Relaxed structures from a DFT study of these cases:
- Au (Fm-3m)
- pseudomorphic Au on Ti(0001)

They can include metastable forms and reference structures, such as a clean host or a free molecule. Learned potentials proposed many of the starting structures, and made any amorphous part.

Whole layers (AuTi8, net moment 1.3 μB), relaxed in r2SCAN+rVV10 with the first 2 atoms held:
9
Lattice="2.928 0 0 1.464 2.5357 0 0 0 38.2" pbc="T T F"
Ti 0 0 2
Ti 2.928 1.691 4.313
Ti 2.928 0.002 6.68
Ti 2.928 1.695 8.99
Ti 2.928 0.005 11.3
Ti 2.928 1.697 13.615
Ti 2.928 0.007 15.959
Ti 2.928 1.697 18.186
Au 2.928 0.007 20.351

Whole layers (AuTi8, net moment 1.3 μB), relaxed in r2SCAN+rVV10 with the first 2 atoms held:
9
Lattice="2.928 0 0 1.464 2.5357 0 0 0 38.2" pbc="T T F"
Ti 0 0 2
Ti 2.928 1.691 4.313
Ti 0 0 6.679
Ti 2.928 1.691 8.988
Ti 2.928 0.001 11.298
Ti 2.928 1.692 13.609
Ti 2.928 0.002 15.955
Ti 2.928 1.692 18.171
Au 1.464 0.847 20.332

Whole layers (AuTi8, net moment 0.7 μB), relaxed in PBEsol with the first 2 atoms held:
9
Lattice="2.9011 0 0 1.4506 2.5124 0 0 0 37.8489" pbc="T T F"
Ti 0 0 1.982
Ti 2.901 1.675 4.273
Ti 1.451 2.511 6.593
Ti 2.901 1.672 8.887
Ti 1.45 2.509 11.175
Ti 2.901 1.671 13.474
Ti 1.45 2.509 15.786
Ti 2.901 1.672 18.014
Au 1.45 2.51 20.19

Whole layers (AuTi8, net moment 0.6 μB), relaxed in rev-vdW-DF2 with the first 2 atoms held:
9
Lattice="2.9159 0 0 1.458 2.5253 0 0 0 38.0422" pbc="T T F"
Ti 0 0 1.992
Ti 2.916 1.683 4.295
Ti 1.458 2.525 6.63
Ti 2.916 1.683 8.938
Ti 1.458 2.524 11.239
Ti 2.916 1.682 13.55
Ti 1.458 2.524 15.876
Ti 2.916 1.682 18.113
Au 1.458 2.524 20.313

Whole layers (AuTi8, net moment 1.1 μB), relaxed in RPBE with the first 2 atoms held:
9
Lattice="2.9669 0 0 1.4835 2.5694 0 0 0 38.7077" pbc="T T F"
Ti 0 0 2.027
Ti 2.967 1.713 4.37
Ti 2.967 0.002 6.75
Ti 2.967 1.716 9.096
Ti 2.967 0.004 11.439
Ti 2.967 1.718 13.789
Ti 2.967 0.006 16.164
Ti 2.967 1.719 18.431
Au 2.967 0.006 20.651

Whole layers (Au2Ti8, net moment 1.3 μB), relaxed in r2SCAN+rVV10 with the first 2 atoms held:
10
Lattice="2.928 0 0 1.464 2.5357 0 0 0 38.2" pbc="T T F"
Ti 0 0 2
Ti 2.928 1.691 4.313
Ti 2.928 0.002 6.678
Ti 2.928 1.694 8.986
Ti 2.928 0.004 11.298
Ti 2.928 1.696 13.603
Ti 2.928 0.007 15.966
Ti 2.928 1.698 18.199
Au 2.928 0.008 20.383
Au 1.464 0.853 22.804

Whole layers (Au2Ti8, net moment 1.3 μB), relaxed in r2SCAN+rVV10 with the first 2 atoms held:
10
Lattice="2.928 0 0 1.464 2.5357 0 0 0 38.2" pbc="T T F"
Ti 0 0 2
Ti 2.928 1.691 4.313
Ti 1.464 2.533 6.678
Ti 2.928 1.686 8.987
Ti 1.464 2.53 11.3
Ti 2.928 1.684 13.606
Ti 1.464 2.529 15.968
Ti 2.928 1.684 18.202
Au 1.464 2.53 20.385
Au 2.928 1.685 22.821

Whole layers (Au2Ti8, net moment 0.7 μB), relaxed in PBEsol with the first 2 atoms held:
10
Lattice="2.9011 0 0 1.4506 2.5124 0 0 0 37.8489" pbc="T T F"
Ti 0 0 1.982
Ti 2.901 1.675 4.273
Ti 0 0.001 6.594
Ti 2.901 1.676 8.89
Ti 2.901 0.001 11.18
Ti 2.901 1.676 13.475
Ti 2.901 0.002 15.802
Ti 2.901 1.677 18.034
Au 2.901 0.002 20.229
Au 1.451 0.839 22.638

Whole layers (Au2Ti8, net moment 0.6 μB), relaxed in rev-vdW-DF2 with the first 2 atoms held:
10
Lattice="2.9159 0 0 1.458 2.5253 0 0 0 38.0422" pbc="T T F"
Ti 0 0 1.992
Ti 2.916 1.683 4.295
Ti 1.458 2.523 6.63
Ti 2.916 1.679 8.94
Ti 1.458 2.518 11.242
Ti 2.916 1.675 13.552
Ti 1.458 2.515 15.892
Ti 2.916 1.673 18.134
Au 1.458 2.515 20.349
Au 1.458 0.832 22.817

Whole layers (Au2Ti8, net moment 1.1 μB), relaxed in RPBE with the first 2 atoms held:
10
Lattice="2.9669 0 0 1.4835 2.5694 0 0 0 38.7077" pbc="T T F"
Ti 0 0 2.027
Ti 2.967 1.713 4.37
Ti 2.967 0.003 6.749
Ti 2.967 1.719 9.096
Ti 2.967 0.008 11.444
Ti 2.967 1.723 13.788
Ti 2.967 0.01 16.18
Ti 2.967 1.723 18.451
Au 2.967 0.008 20.683
Au 1.483 0.863 23.203

Whole layers (Au3Ti8, net moment 1.3 μB), relaxed in r2SCAN+rVV10 with the first 2 atoms held:
11
Lattice="2.928 0 0 1.464 2.5357 0 0 0 38.2" pbc="T T F"
Ti 0 0 2
Ti 2.928 1.691 4.313
Ti 1.464 2.526 6.678
Ti 2.928 1.673 8.985
Ti 1.464 2.513 11.299
Ti 2.928 1.663 13.601
Ti 1.464 2.504 15.967
Ti 2.928 1.659 18.201
Au 1.464 2.506 20.397
Au 1.464 0.819 22.804
Au 2.928 1.666 25.212

Whole layers (Au3Ti8, net moment 1.3 μB), relaxed in r2SCAN+rVV10 with the first 2 atoms held:
11
Lattice="2.928 0 0 1.464 2.5357 0 0 0 38.2" pbc="T T F"
Ti 0 0 2
Ti 2.928 1.691 4.313
Ti 2.928 0.002 6.677
Ti 2.928 1.694 8.984
Ti 2.928 0.005 11.298
Ti 2.928 1.698 13.601
Ti 2.928 0.01 15.967
Ti 2.928 1.702 18.2
Au 2.928 0.013 20.395
Au 1.464 0.861 22.81
Au 2.928 0.018 25.234

Whole layers (Au3Ti8, net moment 0.7 μB), relaxed in PBEsol with the first 2 atoms held:
11
Lattice="2.9011 0 0 1.4506 2.5124 0 0 0 37.8489" pbc="T T F"
Ti 0 0 1.982
Ti 2.901 1.675 4.273
Ti 1.451 2.508 6.594
Ti 2.901 1.667 8.891
Ti 1.451 2.503 11.182
Ti 2.901 1.663 13.476
Ti 1.451 2.499 15.81
Ti 2.901 1.661 18.041
Au 1.451 2.498 20.25
Au 1.451 0.822 22.653
Au 2.901 1.659 25.05

Whole layers (Au3Ti8, net moment 0.6 μB), relaxed in rev-vdW-DF2 with the first 2 atoms held:
11
Lattice="2.9159 0 0 1.458 2.5253 0 0 0 38.0422" pbc="T T F"
Ti 0 0 1.992
Ti 2.916 1.683 4.295
Ti 1.458 2.523 6.626
Ti 2.916 1.679 8.935
Ti 1.458 2.518 11.235
Ti 2.916 1.674 13.541
Ti 1.458 2.514 15.883
Ti 2.916 1.671 18.123
Au 1.458 2.512 20.347
Au 1.458 0.827 22.806
Au 2.916 1.668 25.28

Whole layers (Au3Ti8, net moment 1.1 μB), relaxed in RPBE with the first 2 atoms held:
11
Lattice="2.9669 0 0 1.4835 2.5694 0 0 0 38.7077" pbc="T T F"
Ti 0 0 2.027
Ti 2.967 1.713 4.37
Ti 0.001 0 6.749
Ti 2.968 1.713 9.095
Ti 1.484 2.569 11.443
Ti 2.968 1.712 13.784
Ti 0 0 16.181
Ti 2.966 1.714 18.452
Au 2.964 0.001 20.696
Au 1.476 0.859 23.201
Au 2.957 1.717 25.727

Whole layers (AuTi8, net moment 3.3 μB), relaxed in r2SCAN+rVV10 with the first 2 atoms held:
9
Lattice="2.928 0 0 1.464 2.5357 0 0 0 38.2" pbc="T T F"
Ti 0 0 2
Ti 2.928 1.691 4.313
Ti 1.464 2.535 6.682
Ti 2.928 1.69 8.992
Ti 1.464 2.535 11.286
Ti 2.928 1.69 13.66
Ti 1.464 2.535 15.883
Au 2.928 1.69 18.186
Ti 1.464 2.535 20.417

Whole layers (AuTi8, net moment 2.7 μB), relaxed in r2SCAN+rVV10 with the first 2 atoms held:
9
Lattice="2.928 0 0 1.464 2.5357 0 0 0 38.2" pbc="T T F"
Ti 0 0 2
Ti 2.928 1.691 4.313
Ti 0 0.001 6.681
Ti 2.928 1.691 8.992
Ti 2.928 0.001 11.284
Ti 2.928 1.692 13.656
Ti 2.928 0.002 15.874
Au 2.928 1.692 18.197
Ti 1.464 0.845 20.458

Whole layers (AuTi8, net moment 1.5 μB), relaxed in PBEsol with the first 2 atoms held:
9
Lattice="2.9011 0 0 1.4506 2.5124 0 0 0 37.8489" pbc="T T F"
Ti 0 0 1.982
Ti 2.901 1.675 4.273
Ti 0 0 6.597
Ti 2.901 1.675 8.893
Ti 0 0 11.172
Ti 2.901 1.675 13.513
Ti 0 0 15.724
Au 2.901 1.675 18.033
Ti 0 0 20.296

Whole layers (AuTi8, net moment 1.5 μB), relaxed in rev-vdW-DF2 with the first 2 atoms held:
9
Lattice="2.9159 0 0 1.458 2.5253 0 0 0 38.0422" pbc="T T F"
Ti 0 0 1.992
Ti 2.916 1.683 4.295
Ti 1.458 2.525 6.634
Ti 2.916 1.682 8.942
Ti 1.458 2.523 11.235
Ti 2.916 1.681 13.59
Ti 1.458 2.523 15.81
Au 2.916 1.681 18.141
Ti 1.458 2.522 20.428

Whole layers (AuTi8, net moment 2.4 μB), relaxed in RPBE with the first 2 atoms held:
9
Lattice="2.9669 0 0 1.4835 2.5694 0 0 0 38.7077" pbc="T T F"
Ti 0 0 2.027
Ti 2.967 1.713 4.37
Ti 2.967 0.001 6.751
Ti 2.967 1.714 9.1
Ti 2.967 0.002 11.428
Ti 2.967 1.716 13.834
Ti 2.967 0.003 16.085
Au 2.967 1.716 18.448
Ti 2.967 0.003 20.744
